Relaxed structures: Fm-3m Cu(110) on I-42d CuInSe2(110)

11 cells of Cu(110) on 2 of CuInSe2(110), with [3-3-2] along [1-10]; the film is strained by −1.9% and −2.2% in the plane and +2.1% along its normal. The learned potential PET-MAD placed the film on the substrate, for up to three pairs of terminations. DFT then relaxed up to 6 Å on each side of the interface, with the rest of the substrate held and the rest of the film rigid, and the same atoms of each slab alone.

The strained slab of Fm-3m Cu(110) alone (Cu110), relaxed in r2SCAN+rVV10:
110
Lattice="4.7131 6.689 0 -9.4933 6.689 0 0 0 25.6" pbc="T T F"
Cu -0.55 0.926 7.108
Cu -2.283 3.966 7.108
Cu -0.134 5.182 7.108
Cu -6.163 5.79 7.108
Cu 2.014 6.399 7.108
Cu -4.015 7.007 7.108
Cu -1.866 8.223 7.108
Cu -7.895 8.831 7.108
Cu 0.282 9.439 7.108
Cu -5.747 10.047 7.108
Cu -3.599 11.263 7.108
Cu -2.491 1.838 8.284
Cu -0.342 3.054 8.284
Cu 1.806 4.27 8.284
Cu -4.223 4.878 8.284
Cu -2.074 6.095 8.284
Cu -8.103 6.703 8.284
Cu 0.074 7.311 8.284
Cu -5.955 7.919 8.284
Cu -3.807 9.135 8.284
Cu -1.658 10.351 8.284
Cu -5.539 12.175 8.284
Cu -0.55 0.926 9.611
Cu -2.283 3.966 9.611
Cu -0.134 5.182 9.611
Cu -6.163 5.79 9.611
Cu 2.014 6.398 9.611
Cu -4.015 7.007 9.611
Cu -1.866 8.223 9.611
Cu -7.895 8.831 9.611
Cu 0.282 9.439 9.611
Cu -5.747 10.047 9.611
Cu -3.599 11.263 9.611
Cu -2.491 1.837 10.874
Cu -0.342 3.054 10.874
Cu 1.806 4.27 10.874
Cu -4.223 4.878 10.874
Cu -2.075 6.094 10.874
Cu -8.104 6.702 10.874
Cu 0.074 7.31 10.874
Cu -5.955 7.918 10.874
Cu -3.807 9.135 10.874
Cu -1.658 10.351 10.874
Cu -5.539 12.175 10.874
Cu -0.551 0.925 12.157
Cu -2.283 3.966 12.157
Cu -0.135 5.182 12.157
Cu -6.163 5.79 12.157
Cu 2.014 6.398 12.157
Cu -4.015 7.006 12.157
Cu -1.867 8.222 12.157
Cu -7.896 8.83 12.157
Cu 0.282 9.438 12.157
Cu -5.747 10.047 12.157
Cu -3.599 11.263 12.157
Cu -2.491 1.837 13.434
Cu -0.343 3.053 13.434
Cu 1.806 4.27 13.434
Cu -4.223 4.878 13.434
Cu -2.075 6.094 13.434
Cu -8.104 6.702 13.434
Cu 0.073 7.31 13.434
Cu -5.956 7.918 13.434
Cu -3.807 9.134 13.434
Cu -1.659 10.351 13.434
Cu -5.539 12.175 13.434
Cu -0.551 0.925 14.696
Cu -2.283 3.965 14.696
Cu -0.134 5.182 14.696
Cu -6.163 5.79 14.696
Cu 2.014 6.398 14.696
Cu -4.015 7.006 14.696
Cu -1.867 8.222 14.696
Cu -7.896 8.83 14.696
Cu 0.282 9.438 14.696
Cu -5.747 10.046 14.696
Cu -3.599 11.263 14.696
Cu -2.489 1.838 15.959
Cu -0.341 3.054 15.959
Cu 1.808 4.27 15.959
Cu -4.221 4.878 15.959
Cu -2.073 6.094 15.959
Cu -8.102 6.703 15.959
Cu 0.076 7.311 15.959
Cu -5.953 7.919 15.959
Cu -3.805 9.135 15.959
Cu -1.656 10.351 15.959
Cu -5.537 12.175 15.959
Cu -0.551 0.923 17.265
Cu -2.283 3.964 17.265
Cu -0.135 5.18 17.265
Cu -6.164 5.788 17.265
Cu 2.014 6.396 17.265
Cu -4.015 7.004 17.265
Cu -1.867 8.22 17.265
Cu -7.896 8.829 17.265
Cu 0.281 9.437 17.265
Cu -5.748 10.045 17.265
Cu -3.599 11.261 17.265
Cu -2.492 1.834 18.443
Cu -0.344 3.05 18.443
Cu 1.805 4.267 18.443
Cu -4.224 4.875 18.443
Cu -2.076 6.091 18.443
Cu -8.105 6.699 18.443
Cu 0.073 7.307 18.443
Cu -5.956 7.915 18.443
Cu -3.808 9.131 18.443
Cu -1.659 10.348 18.443
Cu -5.54 12.172 18.443
